Relaxed surfaces of Ti3Au2C2 (R-3m)

Miller indices refer to the conventional cell with roughly a = 3.1 Å, c = 34.5 Å. A slab's termination, or an adsorbate's site, needn't be the most stable one. Unless it was free, the lattice is the bulk crystal's, which may come from another functional.

A (0001) slab with F added as an adsorbate (Au8C8FTi12), relaxed in r2SCAN with the first 16 atoms held:
29
Lattice="6.1954 0 0 -3.0977 5.3654 0 0 0 23.6929" pbc="T T F"
Au 0 0 6.152
Au 3.098 0 6.152
Au -1.549 2.683 6.152
Au 1.549 2.683 6.152
Ti 0 1.788 8.257
Ti 3.098 1.788 8.257
Ti -1.549 4.471 8.257
Ti 1.549 4.471 8.257
C 1.549 0.894 9.301
C 4.647 0.894 9.301
C 0 3.577 9.301
C 3.098 3.577 9.301
Ti 0 0 10.596
Ti 3.098 0 10.596
Ti -1.549 2.683 10.596
Ti 1.549 2.683 10.596
C 0 1.789 11.887
C 3.097 1.789 11.887
C -1.549 4.471 11.887
C 1.549 4.47 11.887
Ti 1.549 0.896 12.937
Ti 0.002 3.576 12.937
Ti 3.096 3.576 12.937
Ti 4.646 0.894 12.984
Au -1.549 2.696 15.016
Au 1.549 2.683 15.01
Au -3.086 5.358 15.016
Au -0.013 5.358 15.017
F -1.546 4.473 16.655

A (0001) slab with F added as an adsorbate (Au8C8FTi12), relaxed in r2SCAN with the first 16 atoms held:
29
Lattice="6.1954 0 0 -3.0977 5.3654 0 0 0 23.6929" pbc="T T F"
Au 0 0 6.152
Au 3.098 0 6.152
Au -1.549 2.683 6.152
Au 1.549 2.683 6.152
Ti 0 1.788 8.257
Ti 3.098 1.788 8.257
Ti -1.549 4.471 8.257
Ti 1.549 4.471 8.257
C 1.549 0.894 9.301
C 4.647 0.894 9.301
C 0 3.577 9.301
C 3.098 3.577 9.301
Ti 0 0 10.596
Ti 3.098 0 10.596
Ti -1.549 2.683 10.596
Ti 1.549 2.683 10.596
C -0.001 1.789 11.888
C 3.099 1.789 11.888
C -1.549 4.47 11.888
C 1.549 4.471 11.877
Ti 1.549 0.894 12.923
Ti 4.647 0.876 12.955
Ti 0.016 3.586 12.955
Ti 3.082 3.586 12.955
Au 0.038 0.022 15.022
Au 3.06 0.022 15.022
Au 1.549 2.639 15.022
Au -1.549 2.683 15.004
F 1.549 0.894 16.717
